Relaxed structures from a DFT study of the Σ21 (541)[-111] symmetric tilt grain boundary in rock-salt TiN

They can include metastable forms and reference structures, such as a clean host or a free molecule. Learned potentials proposed many of the starting structures, and made any amorphous part.

One form of the boundary (74 N and 74 Ti atoms), relaxed in r2SCAN:
148
Lattice="7.3304 0 0 0 7.9177 0 0 0 25.1209" pbc="T T T"
N 2.452 7.361 0.041
Ti 6.096 7.378 0.038
Ti 3.651 1.175 0.426
N 7.305 1.162 0.404
N 4.861 2.85 0.748
Ti 1.184 2.859 0.746
N 2.424 4.537 1.041
Ti 6.084 4.51 1.053
N 0.009 6.224 1.338
Ti 3.655 6.229 1.362
Ti 1.247 0.05 1.623
N 4.873 0.039 1.683
N 2.413 1.73 2.07
Ti 6.089 1.719 2.136
Ti 3.603 3.407 2.36
N 7.283 3.404 2.402
Ti 1.19 5.053 2.719
N 4.881 5.074 2.674
N 2.452 6.811 2.927
Ti 6.137 6.849 2.918
N 0.005 0.596 3.262
Ti 3.747 0.614 3.454
Ti 1.178 2.258 3.721
N 4.82 2.314 3.777
Ti 6.017 3.941 4.043
N 2.39 3.956 4.07
N 7.315 5.678 4.237
Ti 3.615 5.703 4.274
N 4.889 7.306 4.392
Ti 1.269 7.466 4.394
N 2.391 1.183 4.972
Ti 3.538 2.905 5.351
Ti 1.123 4.59 5.718
N 4.847 4.647 5.676
N 2.373 6.31 5.692
Ti 6.027 6.313 5.666
N 7.279 2.845 5.829
Ti 6.195 1.188 6.471
Ti 1.24 7.27 6.997
N 4.931 7.367 6.962
Ti 3.624 5.657 7.113
N 2.437 3.899 7.247
N 0.01 5.655 7.159
Ti 6.061 3.931 7.306
N 4.871 2.218 7.589
Ti 1.194 2.337 7.673
N 0.001 0.597 8.04
Ti 3.795 0.534 8.112
Ti 6.143 6.75 8.467
N 2.481 6.768 8.466
Ti 1.23 5.048 8.739
N 4.898 5.051 8.713
Ti 3.675 3.339 8.936
N 0.011 3.368 8.982
N 2.449 1.7 9.329
Ti 6.154 1.693 9.355
Ti 1.238 0.019 9.697
N 4.892 7.909 9.715
Ti 3.658 6.189 10.028
N 0.035 6.19 10.063
N 2.467 4.488 10.333
Ti 6.12 4.479 10.337
N 4.89 2.81 10.637
Ti 1.247 2.808 10.654
N 0.005 1.125 10.993
Ti 3.674 1.141 11
N 2.465 7.329 11.332
Ti 6.106 7.332 11.328
Ti 1.224 5.639 11.678
N 4.915 5.625 11.662
N 0.018 3.939 11.969
Ti 3.681 3.938 11.954
N 2.445 2.256 12.298
Ti 6.126 2.266 12.303
Ti 1.235 0.54 12.598
N 4.878 0.556 12.602
Ti 3.679 6.742 12.987
N 0.026 6.756 12.964
N 2.47 5.068 13.309
Ti 6.147 5.059 13.307
Ti 1.247 3.407 13.614
N 4.907 3.381 13.602
Ti 3.675 1.688 13.922
N 7.321 1.694 13.898
N 2.457 7.879 14.243
Ti 6.083 7.868 14.183
N 4.917 6.188 14.631
Ti 1.242 6.199 14.696
Ti 3.727 4.51 14.92
N 0.047 4.514 14.962
N 2.449 2.844 15.235
Ti 6.14 2.865 15.28
Ti 1.194 1.068 15.479
N 4.879 1.107 15.488
N 7.325 7.322 15.822
Ti 3.584 7.304 16.014
N 2.51 5.603 16.338
Ti 6.153 5.66 16.281
Ti 1.313 3.977 16.604
N 4.941 3.962 16.631
N 0.015 2.24 16.797
Ti 3.716 2.215 16.834
Ti 6.061 0.452 16.954
N 2.441 0.611 16.952
N 4.939 6.734 17.533
Ti 3.792 5.013 17.911
Ti 1.303 1.604 18.227
N 2.483 3.27 18.236
N 4.957 1.608 18.253
Ti 6.207 3.328 18.279
N 0.051 5.072 18.389
Ti 1.135 6.73 19.031
N 2.399 0.55 19.522
Ti 6.09 0.647 19.558
Ti 3.707 2.26 19.674
N 7.32 2.262 19.719
N 4.894 4.019 19.807
Ti 1.269 3.986 19.866
N 2.459 5.7 20.149
Ti 6.136 5.581 20.234
N 7.329 7.321 20.601
Ti 3.535 7.383 20.673
N 4.849 1.15 21.027
Ti 1.188 1.168 21.028
N 2.433 2.867 21.273
Ti 6.1 2.87 21.299
N 7.32 4.55 21.543
Ti 3.656 4.579 21.497
Ti 1.177 6.225 21.915
N 4.881 6.218 21.889
N 2.438 0.009 22.276
Ti 6.092 7.898 22.257
Ti 3.673 1.729 22.589
N 7.296 1.727 22.624
Ti 1.21 3.439 22.897
N 4.863 3.43 22.894
N 2.44 5.108 23.197
Ti 6.083 5.11 23.215
Ti 3.656 6.777 23.56
N 7.325 6.793 23.554
Ti 1.225 0.586 23.888
N 4.865 0.588 23.892
N 2.416 2.293 24.223
Ti 6.107 2.279 24.238
Ti 3.649 3.98 24.515
N 7.312 3.979 24.53
Ti 1.205 5.652 24.864
N 4.885 5.662 24.859

One form of the boundary (74 N and 74 Ti atoms), relaxed in r2SCAN:
148
Lattice="7.3304 0 0 0 7.9177 0 0 0 24.9056" pbc="T T T"
Ti 3.673 1.181 0.339
N 7.307 1.175 0.33
Ti 1.197 2.862 0.684
N 4.865 2.856 0.688
N 2.445 4.536 0.976
Ti 6.082 4.525 0.982
N 0.014 6.24 1.25
Ti 3.65 6.253 1.28
Ti 1.252 0.063 1.56
N 4.868 0.053 1.615
N 2.421 1.74 2.007
Ti 6.121 1.715 2.023
Ti 3.622 3.41 2.337
N 7.291 3.41 2.33
Ti 1.177 5.077 2.585
N 4.882 5.099 2.589
N 2.455 6.823 2.837
Ti 6.115 6.83 2.819
N 7.324 0.617 3.197
Ti 3.708 0.651 3.386
Ti 1.159 2.3 3.731
N 4.852 2.285 3.798
Ti 6.06 3.926 3.993
N 2.398 3.973 3.981
N 7.319 5.689 4.122
Ti 3.611 5.713 4.153
N 4.928 7.418 4.344
Ti 1.25 7.451 4.29
N 2.299 1.165 4.987
Ti 3.551 2.917 5.475
Ti 5.728 1.24 5.579
N 7.201 2.856 5.573
Ti 1.151 4.64 5.556
N 4.832 4.678 5.555
N 2.377 6.311 5.57
Ti 6.031 6.318 5.569
N 4.926 7.372 6.815
Ti 1.225 7.318 6.86
N 0.008 5.663 7.013
Ti 3.616 5.661 6.983
N 2.401 3.897 7.104
Ti 6.049 3.897 7.118
N 4.82 2.219 7.292
Ti 1.135 2.279 7.434
N 0.017 0.567 7.919
Ti 3.792 0.552 7.922
N 2.469 6.765 8.305
Ti 6.145 6.782 8.312
N 4.895 5.04 8.54
Ti 1.214 5.021 8.551
Ti 3.65 3.335 8.764
N 7.318 3.346 8.784
N 2.433 1.688 9.133
Ti 6.168 1.656 9.121
N 4.883 7.907 9.542
Ti 1.277 0.001 9.58
N 0.032 6.178 9.889
Ti 3.66 6.175 9.855
Ti 6.099 4.459 10.145
N 2.462 4.473 10.155
Ti 1.237 2.793 10.442
N 4.884 2.8 10.442
Ti 3.679 1.14 10.81
N 7.324 1.119 10.803
N 2.471 7.313 11.173
Ti 6.105 7.32 11.161
Ti 1.218 5.61 11.49
N 4.911 5.608 11.483
N 0.01 3.927 11.786
Ti 3.674 3.935 11.792
N 2.442 2.247 12.107
Ti 6.122 2.255 12.111
Ti 1.224 0.536 12.424
N 4.879 0.543 12.421
N 0.023 6.742 12.782
Ti 3.657 6.737 12.792
N 2.465 5.061 13.141
Ti 6.133 5.056 13.137
Ti 1.249 3.393 13.434
N 4.886 3.381 13.429
Ti 3.68 1.665 13.733
N 7.317 1.677 13.703
Ti 6.078 7.854 14.013
N 2.462 7.865 14.067
Ti 1.209 6.203 14.475
N 4.909 6.178 14.46
N 0.039 4.508 14.783
Ti 3.708 4.507 14.79
N 2.449 2.819 15.042
Ti 6.154 2.841 15.038
Ti 1.215 1.087 15.271
N 4.876 1.095 15.29
N 0.007 7.3 15.65
Ti 3.622 7.267 15.838
Ti 6.171 5.617 16.184
N 2.479 5.632 16.251
N 4.932 3.945 16.434
Ti 1.27 3.992 16.446
N 0.011 2.229 16.575
Ti 3.719 2.205 16.606
Ti 6.08 0.467 16.742
N 2.402 0.5 16.796
N 5.031 6.752 17.44
Ti 3.78 5.001 17.928
Ti 1.299 1.599 18.022
N 4.953 1.607 18.023
N 2.498 3.24 18.007
Ti 6.179 3.278 18.009
N 0.129 5.062 18.026
Ti 1.603 6.677 18.032
N 2.405 0.545 19.268
Ti 6.105 0.6 19.313
Ti 3.715 2.257 19.435
N 7.322 2.254 19.465
Ti 1.281 4.021 19.571
N 4.929 4.02 19.557
N 2.51 5.698 19.745
Ti 6.195 5.639 19.887
Ti 3.538 7.366 20.375
N 7.313 7.351 20.372
Ti 1.185 1.136 20.765
N 4.862 1.152 20.757
N 2.435 2.878 20.993
Ti 6.117 2.897 21.004
N 0.012 4.572 21.237
Ti 3.68 4.583 21.217
N 4.898 6.23 21.586
Ti 1.163 6.262 21.574
N 2.447 0.01 21.995
Ti 6.053 7.917 22.032
Ti 3.67 1.743 22.308
N 7.299 1.739 22.342
N 4.868 3.444 22.608
Ti 1.231 3.459 22.597
N 2.446 5.118 22.895
Ti 6.093 5.125 22.895
N 0.006 6.798 23.256
Ti 3.651 6.778 23.263
Ti 1.225 0.598 23.613
N 4.86 0.605 23.626
N 2.419 2.309 23.936
Ti 6.112 2.308 23.943
Ti 3.656 3.983 24.244
N 7.32 3.991 24.239
Ti 1.209 5.663 24.564
N 4.889 5.671 24.56
N 2.452 7.375 24.874
Ti 6.107 7.382 24.877

One form of the boundary (72 N and 72 Ti atoms), relaxed in r2SCAN:
144
Lattice="7.3304 0 0 0 7.9177 0 0 0 24.3926" pbc="T T T"
N 2.438 7.525 0.061
Ti 6.093 7.525 0.056
Ti 3.648 1.312 0.431
N 7.312 1.314 0.406
Ti 1.218 3.008 0.718
N 4.871 3.002 0.727
N 2.443 4.691 1.047
Ti 6.095 4.687 1.036
N 0.01 6.394 1.328
Ti 3.65 6.397 1.344
Ti 1.198 0.218 1.708
N 4.873 0.193 1.694
N 2.419 1.88 2.07
Ti 6.094 1.882 2.087
Ti 3.64 3.536 2.371
N 7.319 3.556 2.356
N 4.893 5.253 2.623
Ti 1.192 5.249 2.653
Ti 6.141 6.996 2.91
N 2.421 6.997 2.962
Ti 3.706 0.746 3.41
N 7.303 0.77 3.388
Ti 1.184 2.43 3.717
N 4.858 2.421 3.748
N 2.434 4.103 3.984
Ti 6.07 4.098 3.971
N 0.006 5.836 4.199
Ti 3.673 5.874 4.197
Ti 1.362 7.577 4.603
N 4.9 7.551 4.557
N 2.37 1.331 5.103
Ti 6.042 1.344 5.072
Ti 3.575 2.964 5.413
N 7.279 2.98 5.449
N 4.864 4.747 5.524
Ti 1.155 4.756 5.555
N 2.417 6.361 5.641
Ti 6.068 6.371 5.614
Ti 3.573 5.486 6.948
N 2.408 3.821 7.002
Ti 6.029 3.771 7.018
N 7.266 5.496 6.954
N 4.83 2.049 7.078
Ti 1.109 2.093 7.186
Ti 3.712 0.422 7.711
N 7.303 0.41 7.67
N 2.506 6.611 8.203
Ti 6.205 6.657 8.219
Ti 1.195 4.943 8.391
N 4.894 4.898 8.427
Ti 3.644 3.177 8.617
N 7.328 3.196 8.599
N 2.437 1.506 8.871
Ti 6.104 1.542 8.885
Ti 1.278 7.752 9.227
N 4.87 7.773 9.298
N 0.031 6.047 9.723
Ti 3.697 6.012 9.742
N 2.455 4.322 9.989
Ti 6.104 4.307 9.98
Ti 1.235 2.61 10.221
N 4.883 2.639 10.271
N 0.006 0.963 10.595
Ti 3.671 0.958 10.587
N 2.459 7.183 10.972
Ti 6.111 7.213 10.96
Ti 1.222 5.485 11.301
N 4.919 5.467 11.321
N 0.022 3.764 11.591
Ti 3.676 3.762 11.605
N 2.442 2.083 11.911
Ti 6.115 2.087 11.929
Ti 1.237 0.393 12.252
N 4.892 0.392 12.257
N 0.019 6.604 12.603
Ti 3.682 6.606 12.627
N 2.459 4.915 12.924
Ti 6.113 4.91 12.915
Ti 1.235 3.231 13.233
N 4.888 3.226 13.243
Ti 3.681 1.521 13.54
N 7.321 1.524 13.524
N 2.457 7.724 13.89
Ti 6.132 7.7 13.904
Ti 1.237 6.036 14.283
N 4.911 6.038 14.266
N 0.011 4.362 14.552
Ti 3.69 4.381 14.567
N 2.437 2.665 14.819
Ti 6.138 2.668 14.85
Ti 1.189 0.922 15.107
N 4.91 0.92 15.158
N 0.027 7.148 15.584
Ti 3.624 7.171 15.606
N 2.473 5.497 15.945
Ti 6.146 5.488 15.913
Ti 1.26 3.819 16.167
N 4.897 3.815 16.181
Ti 3.657 2.044 16.394
N 7.325 2.082 16.395
Ti 5.968 0.34 16.799
N 2.43 0.367 16.753
Ti 1.288 6.574 17.268
N 4.961 6.587 17.299
N 0.051 4.938 17.645
Ti 3.755 4.953 17.609
N 2.466 3.171 17.721
Ti 1.262 1.546 17.81
N 4.914 1.557 17.837
Ti 6.175 3.161 17.751
N 0.064 2.421 19.15
Ti 3.757 2.431 19.144
Ti 1.301 4.147 19.214
N 4.922 4.097 19.198
N 2.5 5.869 19.274
Ti 6.221 5.825 19.382
N 0.028 7.507 19.866
Ti 3.619 7.496 19.908
Ti 1.126 1.261 20.415
N 4.824 1.307 20.399
N 2.436 3.02 20.624
Ti 6.135 2.975 20.587
N 0.002 4.721 20.795
Ti 3.686 4.74 20.814
Ti 1.226 6.376 21.081
N 4.894 6.412 21.068
Ti 6.053 0.166 21.423
N 2.46 0.145 21.495
Ti 3.634 1.905 21.938
N 7.299 1.871 21.919
Ti 1.226 3.611 22.176
N 4.876 3.596 22.185
Ti 6.096 5.308 22.417
N 2.447 5.279 22.468
Ti 3.659 6.96 22.783
N 7.325 6.955 22.792
Ti 1.219 0.705 23.157
N 4.872 0.735 23.169
Ti 6.109 2.433 23.497
N 2.412 2.451 23.517
Ti 3.654 4.156 23.801
N 7.309 4.154 23.787
Ti 1.215 5.831 24.126
N 4.888 5.835 24.107

The cleaved cell (74 N and 74 Ti atoms, net moment 1.1 μB), relaxed in r2SCAN:
148
Lattice="7.3304 0 0 0 7.9177 0 0 0 38.1209" pbc="T T F"
N 2.275 6.071 6.465
Ti 1.201 4.473 6.892
N 7.305 2.829 6.995
Ti 6.108 1.212 7.468
N 4.888 7.435 7.628
Ti 1.242 7.172 7.659
Ti 3.644 5.887 7.843
N 0.021 5.603 7.949
N 2.416 3.928 8.238
Ti 6.185 3.901 8.38
Ti 1.216 2.231 8.582
N 4.929 2.246 8.565
N 7.323 0.545 8.872
Ti 3.748 0.588 8.949
Ti 6.146 6.739 9.147
N 2.464 6.783 9.194
N 4.874 5.088 9.493
Ti 1.244 5.07 9.648
Ti 3.659 3.37 9.767
N 0.013 3.361 9.897
N 2.459 1.698 10.207
Ti 6.133 1.665 10.268
Ti 1.221 0.008 10.473
N 4.885 7.908 10.526
Ti 3.685 6.199 10.814
N 0 6.216 10.877
N 2.479 4.503 11.197
Ti 6.099 4.524 11.206
Ti 1.238 2.819 11.51
N 4.89 2.818 11.5
N 0.02 1.109 11.857
Ti 3.658 1.135 11.866
N 2.461 7.334 12.155
Ti 6.104 7.329 12.162
N 4.896 5.646 12.499
Ti 1.231 5.657 12.52
N 0.016 3.95 12.818
Ti 3.684 3.952 12.797
N 2.441 2.261 13.145
Ti 6.126 2.268 13.167
Ti 1.228 0.538 13.449
N 4.88 0.56 13.444
Ti 3.685 6.746 13.824
N 0.022 6.765 13.805
Ti 6.146 5.07 14.149
N 2.468 5.076 14.15
N 4.902 3.391 14.448
Ti 1.25 3.414 14.464
N 7.323 1.699 14.748
Ti 3.68 1.688 14.77
Ti 6.079 7.877 15.028
N 2.458 7.886 15.086
Ti 1.238 6.208 15.537
N 4.917 6.194 15.478
N 0.046 4.522 15.806
Ti 3.719 4.52 15.768
N 2.451 2.85 16.082
Ti 6.14 2.873 16.125
Ti 1.192 1.081 16.327
N 4.88 1.112 16.338
N 7.325 7.329 16.671
Ti 3.583 7.31 16.862
Ti 6.158 5.666 17.135
N 2.509 5.611 17.182
Ti 1.307 3.992 17.462
N 4.94 3.97 17.475
N 0.016 2.248 17.644
Ti 3.713 2.223 17.676
Ti 6.059 0.459 17.802
N 2.44 0.617 17.8
N 4.939 6.741 18.379
Ti 3.794 5.017 18.762
Ti 1.307 1.613 19.074
N 4.956 1.617 19.099
N 2.483 3.281 19.083
Ti 6.21 3.333 19.114
N 0.053 5.081 19.227
Ti 1.137 6.74 19.875
N 2.403 0.564 20.368
Ti 6.095 0.66 20.407
Ti 3.708 2.272 20.515
N 7.32 2.275 20.564
Ti 1.267 3.999 20.713
N 4.896 4.03 20.652
N 2.459 5.711 20.993
Ti 6.137 5.595 21.066
N 0.003 7.332 21.444
Ti 3.535 7.396 21.521
Ti 1.188 1.174 21.875
N 4.852 1.16 21.87
N 2.435 2.878 22.115
Ti 6.097 2.882 22.145
Ti 3.65 4.595 22.347
N 7.321 4.56 22.385
N 4.881 6.231 22.738
Ti 1.176 6.24 22.76
N 2.442 0.017 23.123
Ti 6.099 7.907 23.1
Ti 3.671 1.74 23.427
N 7.296 1.738 23.467
Ti 1.219 3.447 23.742
N 4.867 3.442 23.73
N 2.434 5.124 24.044
Ti 6.096 5.125 24.039
Ti 3.658 6.785 24.405
N 7.318 6.808 24.412
Ti 1.222 0.591 24.722
N 4.869 0.594 24.738
N 2.423 2.301 25.059
Ti 6.109 2.286 25.08
Ti 3.662 3.991 25.332
N 7.302 4 25.365
Ti 1.21 5.664 25.72
N 4.876 5.681 25.71
N 2.449 7.369 26.02
Ti 6.088 7.384 26.045
Ti 3.645 1.181 26.393
N 7.319 1.159 26.375
N 4.895 2.845 26.674
Ti 1.173 2.889 26.68
Ti 6.095 4.546 27
N 2.411 4.563 27.001
N -0.001 6.241 27.352
Ti 3.636 6.264 27.369
Ti 1.232 0.018 27.611
N 4.864 0.04 27.682
N 2.427 1.719 27.982
Ti 6.09 1.703 28.105
Ti 3.625 3.413 28.187
N 7.313 3.419 28.322
N 4.873 5.099 28.623
Ti 1.171 5.112 28.798
N 2.409 6.831 29.022
Ti 6.131 6.876 28.95
N 0.035 0.604 29.304
Ti 3.767 0.481 29.448
Ti 1.317 2.257 29.499
N 4.842 2.303 29.619
N 2.428 3.943 29.941
Ti 6.025 4.032 29.853
Ti 3.672 5.563 30.143
N 7.285 5.703 30.357
Ti 1.196 7.546 30.466
N 4.837 7.219 30.621
N 2.387 1.216 30.879
Ti 3.641 2.872 30.995
N 4.825 4.48 31.52
Ti 5.919 6.079 31.655
